Relaxed surfaces of InPb5Cs6Br18 (P-1)

Miller indices refer to the conventional cell with roughly a = 11.5 Å, b = 14.1 Å, c = 16.4 Å, alpha = 71.5°, beta = 87.8°, gamma = 67.9°. A slab's termination, or an adsorbate's site, needn't be the most stable one. Unless it was free, the lattice is the bulk crystal's, which may come from another functional.

A (110) slab (36 Br, 12 Cs, 2 In and 10 Pb atoms), relaxed in r2SCAN+rVV10 with the first 20 atoms held:
60
Lattice="14.4999 0 0 4.594 15.7155 0 0 0 26.0109" pbc="T T F"
Br 8.452 0.6 11.55
Pb 11.889 5.724 11.731
Pb 14.261 13.57 11.82
Br 15.47 10.78 11.937
Cs 9.729 14.428 12.553
Br 5.865 3.979 12.697
Cs 6.704 7.575 12.856
Br 8.737 10.749 13.044
Br 12.543 3.077 13.13
Br 14.245 6.925 13.102
Br 16.777 14.772 13.207
Pb 16.658 8.636 13.475
Pb 14.415 0.812 13.559
Cs 12.101 9.828 13.777
Br 6.395 14.244 13.848
Br 9.973 6.509 13.918
Br 4.551 10.321 13.865
Br 2.456 2.759 14.006
Cs 9.184 2.782 14.387
Br 12.924 13.329 14.477
Br 17.405 10.37 7.859
Pb 4.531 8.175 8.322
Pb 2.464 0.076 8.533
Br 5.335 5.008 8.879
Cs 14.31 8.913 9.193
Br 13.464 5.061 9.368
Br 15.656 13.936 9.358
Br 7.482 13.385 9.657
Cs 11.47 1.724 9.897
Br 6.336 9.548 9.859
In 9.392 10.666 10.114
Br 0.364 0.726 10.183
Pb 6.856 3.029 10.226
Br 4.196 1.325 10.275
Br 9.246 4.549 10.58
Br 2.997 7.607 10.596
Br 11.109 8.278 10.584
Br 11.967 12.191 10.694
Cs 2.101 4.257 10.864
Cs 4.127 12.415 10.858
Br 3.569 6.214 14.85
Br 5.752 1.115 15.286
In 4.56 3.747 15.342
Pb 7.015 11.55 15.36
Br 15.641 9.684 15.912
Cs 14.375 4.752 16.047
Br 6.749 4.771 16.244
Br 13.852 0.958 16.288
Br 7.603 8.871 16.322
Cs 16.688 13.224 16.28
Br 9.437 12.886 16.386
Pb 11.9 14.752 16.671
Pb 9.927 6.582 16.783
Br 12.349 7.855 16.86
Br 9.756 0.257 16.978
Br 11.055 4.067 17.12
Cs 7.162 15.553 17.131
Cs 4.307 8.762 17.386
Br 3.334 3.406 17.6
Br 5.317 12.269 17.69

A (014) slab (108 Br, 36 Cs, 6 In and 30 Pb atoms), relaxed in r2SCAN+rVV10 with the first 62 atoms held:
180
Lattice="11.5276 0 0 -2.3684 49.5255 0 0 0 28.4856" pbc="T T F"
Br 3.766 38.861 12.115
Br -0.227 23.383 12.28
Br 5.699 2.253 12.429
Br 5.246 10.243 12.393
Br 10.503 14.915 12.381
Br 4.869 18.217 12.442
Br -0.954 39.706 12.446
Br 0.768 6.537 12.497
Br 4.436 26.684 12.451
Br 3.676 43.232 12.494
Br 9.756 31.333 12.573
Br 8.919 47.978 12.584
Br 4.148 35.174 12.727
Br 8.902 4.558 13.524
Br 8.092 20.926 13.466
Br 7.135 37.474 13.575
Cs 8.739 0.681 13.751
Cs 8.007 16.983 13.854
Cs 7.249 33.573 13.854
Cs 2.927 0.445 13.988
Br 2.793 13.362 14.015
Br 1.888 29.841 14.012
Cs 1.19 33.372 14.029
Cs 1.854 16.8 14.053
Br 1.188 46.43 14.13
Pb 6.007 4.438 14.237
In -0.151 12.583 14.243
Pb 5.613 12.583 14.243
Pb 5.219 20.729 14.249
Pb -0.56 20.854 14.208
Pb -0.983 28.999 14.234
Pb 4.777 29.092 14.23
Pb -1.335 37.346 14.243
In 4.429 37.346 14.243
Pb 0.258 4.313 14.278
Pb 4.081 45.6 14.255
Pb -1.687 45.693 14.252
Cs 9.372 8.367 14.432
Br 7.67 28.262 14.355
Br 8.434 11.805 14.47
Cs 8.299 24.721 14.497
Cs 7.668 41.32 14.457
Br 6.97 44.851 14.474
Cs 3.219 8.183 14.631
Cs 1.609 41.119 14.632
Cs 2.488 24.486 14.734
Br 1.723 37.218 14.911
Br 3.134 4.241 15.02
Br 2.325 20.608 14.962
Br 4.71 39.518 15.758
Br -0.061 26.715 15.902
Br -0.898 43.36 15.912
Br 6.358 6.949 16.043
Br 10.458 18.629 15.988
Br 5.182 31.46 15.992
Br 9.812 34.986 16.04
Br 4.422 48.008 16.035
Br 0.724 10.252 16.104
Br 5.981 14.924 16.093
Br 5.528 22.914 16.057
Br -0.074 1.784 16.205
Br 5.092 35.831 16.37
Br 5.664 2.606 8.323
Br 10.318 23.503 8.268
Br 5.002 19.279 8.558
Br 4.959 27.651 8.614
Br -1.813 38.974 8.587
Br 5.93 11.122 8.657
Br 3.987 36.044 8.651
Br 4.28 44.055 8.7
Br -0.352 13.6 8.758
Br -1.189 30.297 8.789
Br -0.058 5.436 8.865
Br -1.816 46.764 8.889
In 3.732 49.503 9.007
Br 2.803 8.641 9.389
Br 1.761 25.385 9.537
Br 1.373 41.166 9.494
Pb -0.512 16.114 9.922
Pb 5.642 8.721 10.024
Pb 5.372 16.824 10.006
Cs 7.758 21.092 9.984
Br 8.873 0.542 10.078
Cs 8.285 4.219 10.061
Pb 0.001 7.975 10.116
Br 8.141 17.489 10.142
Pb 4.67 25.23 10.055
Pb -1.319 32.722 10.106
Cs 1.103 37.462 10.147
Cs 6.768 37.727 10.077
Pb -1.5 41.285 10.096
Pb 4.159 41.738 10.145
Pb -2.071 49.346 10.053
Pb 4.492 33.698 10.161
Br 7.319 34.13 10.168
Cs 3.017 3.975 10.326
In -0.867 24.911 10.325
Cs 2.166 29.154 10.295
Cs 2.836 12.396 10.418
Br 2.325 16.216 10.415
Cs 1.451 45.934 10.36
Br 1.533 32.802 10.458
Br 0.807 49.473 10.483
Cs 2.402 20.341 10.59
Cs 7.598 28.775 10.641
Cs 7.029 45.359 10.682
Br 8.6 8.117 10.773
Cs 8.672 11.973 10.811
Br 7.965 25.004 10.766
Br 7.118 41.419 10.864
Br -0.725 27.257 11.467
Br 6.094 14.361 11.847
Br 5.129 31.149 11.816
Br 4.668 22.751 11.864
Br -0.406 18.893 11.999
Br 0.363 2.248 12.13
Br 5.279 6.201 12.06
Br 0.21 10.409 12.128
Br -1.12 35.377 12.057
Br -1.294 43.88 12.091
Br 4.435 47.358 12.095
Br -0.511 14.757 16.358
Br 5.948 18.966 16.425
Br -0.664 22.918 16.356
Br 4.423 27.334 16.39
Br -1.375 30.812 16.394
Br -1.55 39.315 16.428
Br 0.105 6.274 16.486
Br 6.559 2.415 16.622
Br 5.132 10.805 16.638
Br 3.729 43.543 16.669
Br -1.944 47.435 17.018
Br 1.74 33.273 17.621
Br 3.262 0.163 17.719
Cs 2.555 13.194 17.674
Br 2.627 17.049 17.713
Cs 1.829 29.333 17.804
Cs 1.26 45.917 17.845
Cs 8.824 4.826 17.895
Br 8.051 25.219 18.003
Br 7.325 41.89 18.028
Br 8.901 8.951 18.07
Cs 8.39 12.77 18.067
Cs 7.407 28.758 18.126
In 0.566 0.255 18.161
Cs 8.209 21.191 18.16
Cs 6.692 45.539 18.191
Br 3.086 7.678 18.343
Pb 4.699 32.954 18.34
Cs 7.755 37.231 18.338
Br 1.539 40.562 18.318
Pb 4.366 40.994 18.324
Pb -0.302 17.191 18.37
Cs 2.941 20.948 18.425
Br 2.354 24.625 18.408
Pb -0.599 25.346 18.432
Pb -1.17 33.407 18.389
Cs 2.09 36.965 18.409
Pb -1.35 41.97 18.379
Pb 4.188 49.462 18.431
Cs 3.468 4.075 18.502
Pb 5.855 8.342 18.48
Pb 5.585 16.446 18.462
Pb 0.211 9.053 18.563
Br 7.097 49.308 18.949
Br 7.485 33.526 18.992
Br 8.423 16.525 19.097
In 5.126 25.189 19.479
Br -0.243 19.73 19.62
Br -0.854 27.928 19.597
Br 0.051 11.567 19.727
Br -1.48 44.395 19.697
Br 5.296 14.044 19.828
Br 4.578 30.637 19.786
Br 4.871 38.648 19.835
Br 6.224 5.888 19.928
Br -0.856 35.718 19.898
Br 3.899 47.042 19.871
Br 0.909 1.664 20.217
Br 5.563 22.56 20.163

A (100) slab (36 Br, 12 Cs, 2 In and 10 Pb atoms), relaxed in r2SCAN+rVV10 with the first 23 atoms held:
60
Lattice="14.1418 0 0 5.1902 15.5288 0 0 0 26.6875" pbc="T T F"
Br 6.489 6.567 11.439
Br 11.089 3.535 11.525
Br 8.589 15.429 11.87
Cs 4.558 3.399 12.128
Br 13.423 7.181 12.242
Pb 9.092 1.766 12.559
Pb 11.789 9.546 12.581
Cs 13.699 0.168 12.883
Br 9.995 12.12 13.196
Br 14.982 3.481 13.428
Br 9.664 7.842 13.722
Br 11.981 15.341 13.717
Cs 16.411 8.552 13.811
Br 17.155 12.437 13.781
Br 7.91 3.913 14.245
Pb 6.931 6.752 14.335
In 9.526 14.517 14.335
Br 5.952 9.591 14.424
Br 10.848 1.068 14.888
Cs 11.592 4.952 14.858
Br 4.197 5.662 14.947
Br 7.07 13.693 14.952
Br 13.021 10.023 15.241
Br 12.763 5.445 8.199
Br 9.142 12.647 8.85
Cs 14.355 8.477 9.051
In 4.761 7.144 9.151
Pb 7.469 14.82 9.29
Cs 9.397 5.763 9.541
Br 14.643 1.814 9.72
Br 10.764 9.124 9.887
Br 7.383 2.281 10.234
Br 2.466 5.719 10.188
Br 5.531 13.176 10.374
Cs 12.002 14.105 10.419
Br 3.64 9.493 10.458
Pb 13.888 4.454 10.585
Br 15.624 15.024 10.951
Pb 16.72 12.342 11.054
Cs 7.499 10.238 11.289
Br 14.059 11.247 11.35
Br 3.865 1.493 15.37
Pb 1.968 3.846 15.941
Cs 14.339 13.339 15.904
Br 14.63 6.434 16.183
Cs 9.032 10.17 16.458
Pb 4.755 11.644 16.458
Br 10.391 13.695 16.688
Br 7.453 6.9 17.117
Br 16.53 10.182 17.098
Br 14.076 2.265 17.154
Cs 6.719 3.448 17.473
Br 17.73 14.059 17.509
Pb 13.705 8.659 17.64
Pb 11.017 1.342 17.795
Br 11.215 7.639 17.806
Br 10.179 3.964 17.945
Br 8.406 0.364 18.199
Cs 7.102 14.932 18.224
Br 6.502 11.444 18.649

A (01-1) slab (72 Br, 24 Cs, 4 In and 20 Pb atoms), relaxed in r2SCAN+rVV10 with the first 59 atoms held:
120
Lattice="11.5276 0 0 5.62 24.0825 0 0 0 33.133" pbc="T T F"
Br 11.978 8.464 12.842
Br 6.449 18.241 12.879
Pb 11.621 5.632 13.044
Pb 5.86 5.678 12.963
Br 10.804 17.414 13.129
Br 11.246 2.434 13.328
Br 2.968 5.346 13.734
Cs 13.683 14.999 13.847
Br 14.441 23.583 13.911
Br 6.201 2.895 14.069
Cs 8.309 15.071 14.108
In 0 0 14.372
Pb 5.764 0 14.372
Br 6.388 11.693 14.365
Br 10.759 12.39 14.379
Cs 8.839 9.011 14.636
Br 10.946 21.188 14.675
Br 2.706 0.5 14.833
Cs 3.465 9.084 14.897
Br 14.18 18.737 15.01
Br 5.901 21.649 15.416
Br 6.344 6.668 15.614
Pb 5.527 18.451 15.7
Pb 11.287 18.405 15.781
Br 10.698 5.842 15.865
Br 5.17 15.619 15.901
Br 8.397 18.195 16.532
Br 14.154 12.216 16.601
Br 10.865 1.007 16.782
Cs 2.339 3.597 16.816
Br 11.692 15.658 16.861
Cs 8.15 3.673 17.141
Pb 5.52 12.758 17.08
Pb 11.269 12.727 17.208
Br 6.145 0.28 17.325
Cs 14.328 21.76 17.37
Br 10.866 9.825 17.567
Cs 8.859 21.802 17.633
Br 8.393 13.319 17.661
Br 2.526 7.235 17.797
Br 5.829 10.069 17.981
In 5.469 7.018 18.578
Pb 11.233 7.018 18.578
Br 4.738 18.629 18.558
Br 11.821 19.489 18.597
Br 5.11 3.966 19.174
Br 8.413 6.8 19.359
Br 2.545 0.716 19.494
Cs 7.7 16.315 19.522
Br 11.601 4.211 19.588
Br 4.794 13.756 19.83
Cs 13.759 16.358 19.785
Pb 11.197 1.308 19.947
Cs 2.789 10.362 20.014
Pb 5.418 1.277 20.075
Cs 8.6 10.439 20.339
Br 16.394 22.46 20.294
Br 11.602 13.029 20.373
Br 8.313 1.819 20.554
Br 5.467 11.082 8.54
Br 8.601 22.729 8.547
Cs 8.51 13.367 8.716
Pb 11.464 22.927 8.752
Br 12.14 10.485 8.883
Br 11.537 1.913 9.062
Pb 5.66 23.243 9.052
Cs 14.473 13.556 9.152
Br 8.521 16.948 9.19
Cs 9.579 7.775 9.446
Br 5.631 20.069 9.443
Br 11.735 20.332 9.588
Br 14.331 23.272 9.632
Cs 3.197 7.906 9.69
Br 5.435 4.74 10.106
Br 12.197 5.495 10.147
In 11.425 17.138 10.192
Pb 5.824 17.328 10.263
Br 11.326 14.09 10.798
Br 14.452 16.871 10.846
Cs 8.373 2.436 11.116
Br 8.75 10.747 11.136
Br 6.07 14.352 11.142
Cs 2.783 2.542 11.291
Br 10.959 23.993 11.294
Pb 5.846 11.391 11.492
Pb 11.62 11.296 11.657
Cs 8.855 20.559 11.687
Br 6.254 23.063 11.915
Br 5.683 8.496 12.045
Cs 14.595 20.488 11.977
Br 2.971 11.743 12.244
Br 8.76 5.927 12.273
Br 8.225 19.972 20.712
Br 11.485 22.428 20.679
Br 11.659 8.41 21.34
Pb 5.351 19.823 21.58
Br 4.669 7.336 21.691
Pb 11.123 19.812 21.786
Br 8.061 13.538 21.943
Br 13.978 19.358 22.056
Cs 7.507 4.891 22.218
Br 10.421 16.431 22.197
Br 5.581 16.795 22.335
Cs 2.257 4.576 22.411
Pb 5.41 14.009 22.637
Br 11.623 1.58 22.703
In 11.356 14.136 22.713
Br 4.956 2.125 22.818
Cs 8.336 23.126 22.829
Br 4.318 11.039 23.148
Br 13.782 14.811 23.169
Cs 14.112 23.01 23.163
Br 8.025 8.508 23.4
Br 10.61 5.491 23.96
Br 5.607 21.146 24.019
Pb 10.927 8.185 24.062
Pb 4.982 8.552 24.156
Br 10.996 21.13 24.237
Br 10.773 12.333 24.314
Br 2.313 7.587 24.776

A (111) slab (72 Br, 24 Cs, 4 In and 20 Pb atoms), relaxed in r2SCAN+rVV10 with the first 68 atoms held:
120
Lattice="14.4999 0 0 -4.9699 17.2213 0 0 0 35.0825" pbc="T T F"
Cs 0.165 5.559 12.427
Br -2.961 15.224 12.574
Br 3.482 7.673 12.744
Pb 11.861 1.725 12.866
Pb 2.126 10.335 12.866
Br 0.77 12.998 12.987
Br 7.213 5.446 13.157
Br 3.36 3.531 13.319
Cs 4.087 15.112 13.304
Br 11.331 4.641 13.358
Br 8.737 12.317 13.647
Cs -2.427 10.986 13.894
Br 4.495 11.513 14.155
Pb -0.445 15.365 14.403
Pb 9.445 6.647 14.485
Br -0.265 1.972 14.693
Br 10.049 1.139 15.099
Cs 6.685 2.315 15.057
Br 7.573 8.724 15.488
Cs 9.534 15.662 15.6
Br 0.895 9.707 15.677
Pb 6.919 11.684 15.938
Br 3.316 0.455 15.97
Pb 2.127 3.094 16.01
Br 11.986 7.947 16.003
Br 1.809 15.673 16.125
Br 0.642 5.919 16.202
Cs 4.214 7.738 16.322
Br -1.727 13.508 16.357
Br 6.274 14.45 16.36
Br 8.813 5.067 16.919
Cs 12.082 3.578 17.138
Br 4.54 4.247 17.328
In -0.342 8.04 17.541
In 4.423 16.65 17.541
Br 9.275 11.833 17.755
Cs 1.734 12.501 17.944
Br 5.003 11.012 18.163
Br 7.542 1.63 18.722
Br 1.043 2.571 18.725
Cs 9.601 8.342 18.76
Br -1.326 10.161 18.88
Br 12.007 0.406 18.958
Pb 6.897 4.396 19.144
Br 1.829 8.133 19.08
Pb -2.811 12.985 19.073
Br -4 15.624 19.112
Br -1.579 6.373 19.406
Cs 4.282 0.417 19.482
Br 6.243 7.356 19.594
Cs 7.131 13.764 20.025
Br 3.767 14.94 19.983
Br -0.419 14.108 20.39
Pb 4.371 9.432 20.598
Pb 14.261 0.715 20.679
Br 9.321 4.567 20.927
Cs 1.743 5.094 21.189
Br 5.078 3.763 21.436
Br 2.485 11.439 21.724
Cs 9.729 0.968 21.778
Br 10.456 12.548 21.763
Br 6.603 10.633 21.925
Br 13.046 3.082 22.095
Pb 11.69 5.744 22.217
Pb 1.955 14.355 22.217
Br 10.334 8.407 22.339
Br 2.277 0.855 22.508
Cs -0.849 10.521 22.655
In -0.195 4.06 8.249
Br -0.392 16.364 8.576
Br 9.928 15.817 8.932
Cs 6.493 16.436 8.97
Br 12.518 6.038 9.333
Br 2.182 4.854 9.547
Br 6.359 7.044 9.465
Cs 0.292 13.027 9.486
Pb 6.891 0.19 9.71
Pb 11.791 8.956 9.845
Br 6.926 12.983 9.75
Br 3.311 14.93 9.76
Br 5.873 3.08 9.854
Cs 9.14 4.867 10.217
Br -3.09 11.793 10.269
Br 3.127 10.956 10.367
Br 13.499 2.392 10.451
Cs 2.497 1.085 10.742
Pb 9.274 13.98 10.978
Br 9.535 1.411 11.132
Pb 4.739 5.421 11.104
Br -0.488 9.065 11.496
Cs 6.488 9.92 11.585
Br 9.978 8.344 11.886
Br 0.955 17.154 12.406
Br 7.517 16.062 12.474
Br 6.322 0.049 22.56
Br 8.079 16.213 22.892
Br 3.747 7.777 23.181
Cs 7.183 6.396 23.299
Br -0.271 6.993 23.485
Br 4.354 14.755 23.913
Pb 4.479 2.119 23.998
Pb 9.164 10.629 24.029
Cs -3.034 14.691 24.541
Br 0.459 13.702 24.552
Br 2.665 4.295 24.708
Cs 4.636 11.186 24.836
Br 10.593 5.311 24.862
Cs -0.019 2.078 25.226
Br 7.05 3.154 25.316
Pb 1.879 7.342 25.261
Br 7.819 12.941 25.405
Br 10.6 1.254 25.456
Br -3.008 11.078 25.479
Pb 6.96 15.62 25.471
Br 1.348 10.003 25.613
Br 7.486 8.986 25.663
Cs 2.085 16.627 26.024
Br 3.637 0.449 26.142
In 9.464 3.52 26.668
Br 9.226 16.319 26.936

A (10-1) slab (72 Br, 24 Cs, 4 In and 20 Pb atoms), relaxed in r2SCAN+rVV10 with the first 75 atoms held:
120
Lattice="14.1418 0 0 -4.6159 17.9944 0 0 0 36.3116" pbc="T T F"
Br 2.375 8.402 12.486
Br 6.489 9.87 12.914
Br 0.937 0.721 13.079
Br 4.24 3.458 13.179
Br -0.719 10.84 13.198
Br 5.952 14.074 13.535
Br 8.109 1.491 13.622
Cs 11.768 2.745 13.58
Pb -0.187 7.874 13.624
Pb 4.77 16.803 13.626
Cs 2.269 12.873 13.654
Br -1.121 14.905 13.938
Br 9.664 12.248 14.002
Br 0.467 4.976 14.129
Br 7.397 5.719 14.403
Br 11.089 7.475 14.775
Cs 9.304 15.739 14.938
Pb 2.168 2.733 15.14
Pb 6.931 11.731 15.14
Cs 4.558 7.722 15.341
Br 2.772 15.986 15.505
Br 6.465 17.742 15.877
Br 3.869 0.491 16.151
Br 0.841 8.556 16.341
Br 4.197 11.213 16.278
Cs -2.55 10.588 16.626
Cs 6.709 2.722 16.7
Br 10.369 3.976 16.658
Pb 9.092 6.658 16.654
Br 7.91 9.387 16.745
Pb -0.093 15.587 16.656
Br 0.095 2.009 17.1
Br 0.439 12.621 17.082
Br 3.398 4.746 17.201
Br 7.372 13.591 17.366
Br -2.656 15.059 17.794
Cs -0.443 5.561 17.86
Pb 11.474 1.588 18.228
Pb 2.073 10.513 18.206
Cs 4.687 15.558 18.642
Br 6.791 5.766 18.742
Br 10.848 7.472 18.945
Br 3.867 8.073 19.23
Br 8.728 1.132 19.289
Br 0.895 16.366 19.361
Cs 2.102 0.215 19.669
In 4.336 5.467 19.728
In 9.099 14.464 19.728
Br 7.913 17.338 19.674
Cs 6.569 10.718 19.787
Br 10.284 11.59 19.782
Br 3.16 12.562 20.095
Br 4.804 2.861 20.226
Br -0.056 9.801 20.167
Br 11.965 3.461 20.51
Br 1.88 5.167 20.713
Cs -0.632 13.37 20.814
Pb 11.339 9.345 21.228
Pb 6.598 0.42 21.25
Cs 9.114 5.372 21.596
Br 6.711 13.869 21.662
Br -3.317 15.337 22.09
Br 5.273 6.187 22.255
Br 8.576 8.924 22.356
Br 3.617 16.307 22.374
Br 0.761 1.546 22.711
Cs 11.221 0.346 22.83
Pb -0.421 4.275 22.802
Br -1.697 6.957 22.798
Cs 1.962 8.212 22.756
Pb 4.149 13.341 22.8
Br 7.831 2.378 23.115
Br -0.142 17.715 23.178
Br 4.803 10.443 23.305
Br -2.409 11.186 23.579
Br 2.606 7.722 8.461
Pb 2.279 14.471 9.109
Br -2.49 17.836 9.393
Cs 0.167 9.943 9.711
Br -0.23 13.673 9.839
Br 13.484 2.423 10.03
In 4.551 8.84 10.124
Br 10.59 11.059 10.089
Br 3.472 12.231 10.098
In 14.108 0.022 10.737
Cs 1.931 5.075 10.713
Br 5.929 6.26 10.659
Cs 7.311 12.526 10.675
Br -1.237 7.036 11.069
Br 9.767 4.532 11.202
Br 9.724 15.277 11.253
Br 2.69 15.943 11.41
Br 6.966 17.575 11.38
Cs 9.339 8.002 11.704
Pb -2.473 12.916 11.993
Pb 7.188 4.063 12.052
Cs -0.113 17.946 12.427
Br 1.269 12.958 23.863
Cs 4.008 3.435 24.09
Cs 8.496 12.252 24.137
Pb -2.803 17.04 24.228
Br 11.466 3.48 24.521
Pb 6.409 8.056 24.517
Br 1.112 5.226 24.957
Br 8.406 15.938 24.971
Br 8.179 5.722 25.329
Cs 11.012 8.157 25.687
Pb 8.639 2.917 25.778
Br 5.204 13.814 25.8
Cs 1.775 16.158 25.824
Br 4.171 7.205 25.922
Br 0.44 9.456 25.992
Pb -0.458 12.145 25.956
Br -1.716 15.083 26.006
Br 5.056 17.812 26.186
Br 7.576 9.775 26.532
Br 6.159 1.88 26.601
Cs 3.771 10.541 26.915
Pb 6.665 15.793 27.068
Br 1.474 13.108 27.804

A (012) slab (72 Br, 24 Cs, 4 In and 20 Pb atoms), relaxed in r2SCAN+rVV10 with the first 50 atoms held:
120
Lattice="11.5276 0 0 -1.4786 25.9511 0 0 0 31.6613" pbc="T T F"
Br 7.932 20.718 12.521
Cs 8.007 12.372 12.946
Br 4.493 18.244 12.889
Br 0.724 5.274 12.959
Cs 1.854 12.135 13.077
Cs 2.35 24.753 13.384
Br -0.227 18.942 13.469
Cs 7.818 24.508 13.486
Br 5.078 5.711 13.705
Br 8.092 16.236 13.82
Br -0.609 22.633 14.05
Br 5.981 9.712 14.421
Br 3.13 2.148 14.513
Pb 0.24 2.928 14.541
Pb 5.219 15.802 14.501
Pb -0.56 15.934 14.501
Pb 6.001 3.017 14.567
Br 8.876 3.755 14.684
Br 4.436 22.02 14.672
Br -0.51 9.366 14.756
Br 2.325 15.463 15.14
Br 6.789 0.279 15.408
Cs 2.53 7.458 15.515
Br 10.458 13.262 15.49
Cs 8.246 7.16 15.666
Cs 8.299 19.513 15.996
Cs 2.488 19.215 16.146
Br 6.087 13.411 16.171
Br 11.234 0.443 16.253
Br 2.693 11.21 16.521
Br 5.528 17.306 16.906
Br 0.581 4.652 16.99
Br 7.67 22.918 16.977
Pb -0.983 23.656 17.094
Pb 4.777 23.745 17.12
Br 1.888 24.524 17.148
Pb 5.577 10.739 17.16
Pb -0.202 10.87 17.16
Br -0.963 16.961 17.24
Br 5.626 4.04 17.611
Br 8.453 10.436 17.841
Br -0.061 20.962 17.957
Cs 8.727 2.165 18.175
Br 5.245 7.731 18.192
Cs 2.668 1.92 18.278
Cs 3.163 14.537 18.584
Cs 8.538 14.301 18.715
Br 4.294 21.398 18.702
Br 0.525 8.429 18.772
Br 8.614 5.955 19.14
Br 0.803 2.881 8.491
Cs 2.875 8.95 8.635
Br 4.567 16.059 8.59
Cs 8.551 8.381 8.696
Br 9.018 0.817 8.87
Br 0.115 6.786 9.061
Br 2.309 12.473 9.154
Br 4.91 19.935 9.206
Br 5.41 6.5 9.328
Pb 5.146 13.439 9.254
Pb -0.57 13.465 9.254
Pb 0.446 0.291 9.39
Pb 6.252 0.324 9.523
Br 8.132 14.16 9.625
Br 10.391 19.459 9.789
Br 6.088 10.459 10.109
Br 3.318 0.312 10.178
Cs 2.026 17.913 10.347
Br 10.539 11.072 10.538
Cs 7.345 17.615 10.496
Br 9.959 23.231 10.523
Cs 9.635 3.988 10.663
Cs 3.245 3.953 10.896
Br 5.2 24.062 11.111
Br 1.816 21.455 11.412
Br 0.028 14.93 11.544
Br 6.48 2.194 11.653
In -0.131 8.006 11.794
Pb 5.662 8.009 11.842
Pb 4.814 21.003 11.755
In -0.919 21.059 11.84
Br 8.463 7.083 12
Br 4.834 13.909 11.994
Br -0.06 1.128 12.056
Br 2.824 8.804 12.112
Br 2.194 17.868 19.549
Br 5.078 25.545 19.605
Br 0.184 12.764 19.667
Br 8.082 19.59 19.661
In 5.936 5.614 19.821
Pb -0.644 18.664 19.819
Pb 0.204 5.669 19.906
In 5.149 18.667 19.867
Br 10.065 24.479 20.008
Br 4.99 11.743 20.117
Br 3.201 5.218 20.25
Br 11.345 2.611 20.55
Cs 1.773 22.72 20.766
Cs 6.91 22.684 20.999
Br 6.587 3.442 21.138
Br 6.006 15.601 21.123
Cs 9.2 9.058 21.165
Cs 2.992 8.76 21.314
Br 3.178 0.41 21.483
Br 10.457 16.214 21.552
Br 6.154 7.214 21.872
Br 8.413 12.513 22.036
Pb 0.244 0.398 22.138
Pb 6.051 0.431 22.271
Br -0.392 20.173 22.333
Pb -0.128 13.234 22.407
Pb 5.588 13.208 22.408
Br 0.107 6.738 22.455
Br 2.709 14.2 22.507
Br 4.903 19.887 22.6
Br 7.527 25.856 22.791
Cs 2.143 17.723 23.026
Cs 7.994 18.292 22.965
Br 0.451 10.614 23.071
Br 4.215 23.792 23.171

A (-111) slab (72 Br, 24 Cs, 4 In and 20 Pb atoms), relaxed in r2SCAN+rVV10 with the first 68 atoms held:
120
Lattice="17.9241 0 0 -7.8194 18.7989 0 0 0 32.3768" pbc="T T F"
Br 1.668 9.917 12.541
Br 5.525 11.358 12.509
Pb 12.488 1.423 12.629
Pb 8.55 10.891 12.656
Br 11.386 10.456 12.76
Br -2.449 11.717 12.824
Br -1.968 15.803 12.79
Br 9.623 1.42 13.041
Cs 10.49 6.746 13.019
Br 1.258 1.688 13.309
Br 9.592 17.055 13.424
Cs 1.499 16.632 13.599
Pb 7.067 2.927 13.717
Pb 3.011 12.233 13.828
Cs 4.595 7.917 14.012
Br 14.228 7.709 14.103
Br 12.566 3.967 14.2
Br 4.455 4.284 14.369
Br -5.337 14.267 14.694
Cs -4.108 18.071 14.652
Br 8.04 8.851 14.766
Br 8.655 12.976 14.8
Pb 1.521 4.348 14.943
Pb -2.389 13.747 14.943
Br 4.492 14.518 15.085
Br 5.107 18.643 15.12
Cs -0.669 9.423 15.234
Br 0.56 13.227 15.191
Br -1.413 4.412 15.517
Br 8.4 4.728 15.686
Br 6.738 0.986 15.782
Cs 16.371 0.779 15.873
Pb 10.136 15.261 16.058
Pb 13.9 5.769 16.169
Cs 11.648 10.862 16.287
Br 3.555 10.439 16.462
Br 1.784 7.007 16.577
Br 11.344 7.275 16.844
Cs 10.476 1.949 16.866
Br -2.809 11.692 17.095
Br -2.329 15.777 17.062
Br 1.76 17.038 17.126
Pb 4.597 16.603 17.23
Pb 8.479 7.273 17.257
Br -6.445 17.578 17.344
Br 1.996 2.802 17.402
Br 7.622 16.136 17.376
Cs 6.451 12.444 17.596
Br 5.353 7.399 17.917
Cs 5.567 3.587 18.09
Br -2.596 7.536 18.103
Br 13.337 3.7 18.427
In 3.042 8.695 18.408
Br 10.671 13.69 18.388
In -0.868 18.095 18.408
Br 8.68 9.855 18.712
Cs 0.518 13.804 18.725
Br 0.731 9.991 18.899
Cs -0.366 4.946 19.219
Br 16.387 1.255 19.439
Br 4.088 14.589 19.414
Br 4.71 18.612 19.471
Pb 1.488 0.787 19.586
Pb -2.394 10.118 19.559
Br 4.324 0.353 19.69
Br 8.894 5.699 19.72
Br 8.413 1.614 19.754
Cs -4.392 15.441 19.949
Br 1.946 10.579 8.589
Cs 5.46 11.282 9.111
Pb 7.327 6.594 9.327
Br 4.721 7.487 9.391
Br 0.197 2.22 9.773
Br 8.402 8.997 10.039
Br -1.205 8.331 10.157
Pb 1.546 8.304 10.202
Br -6.598 17.361 10.17
Br 12.824 6.46 10.445
Cs -0.212 12.727 10.52
Br 8.625 12.929 10.497
Cs 3.414 3.633 10.852
In 13.805 9.058 11.175
Br 4.265 17.774 11.299
Cs 12.036 13.819 11.356
In -0.046 0.284 11.522
Br 2.886 13.918 11.532
Cs 15.738 4.998 11.862
Br 7.097 5.675 11.88
Br 5.565 1.193 11.98
Br 15.5 1.158 12.134
Cs 6.568 15.246 12.381
Br 1.315 6.031 12.494
Br 12.691 10.137 19.886
Br 4.371 10.474 20.051
Br 2.615 7.008 20.32
Cs 12.163 6.587 20.583
Pb 10.009 11.381 20.78
Cs 7.561 16.727 20.793
Pb 13.978 2.442 20.869
Br -2.259 12.761 21.134
Br 7.483 13.06 21.167
Br -0.695 16.331 21.202
Cs 6.37 7.786 21.343
Br 1.622 2.864 21.497
Br 5.64 4.236 21.67
Br 15.082 4.856 21.777
Pb 4.612 13.22 21.824
Pb 8.392 3.432 21.928
Br -6.922 17.33 21.939
Cs 2.415 18.111 22.032
Br 11.448 3.019 22.176
Br 1.532 13.213 22.301
Br 9.595 9.253 22.499
Br 11.88 13.359 22.567
Pb -0.934 14.311 23.035
Cs 4.357 1.252 23.079
Br 4.983 15.672 23.121
Br 7.825 1.301 23.74
Br -3.604 16.246 23.75
Pb -6.267 15.631 24.027
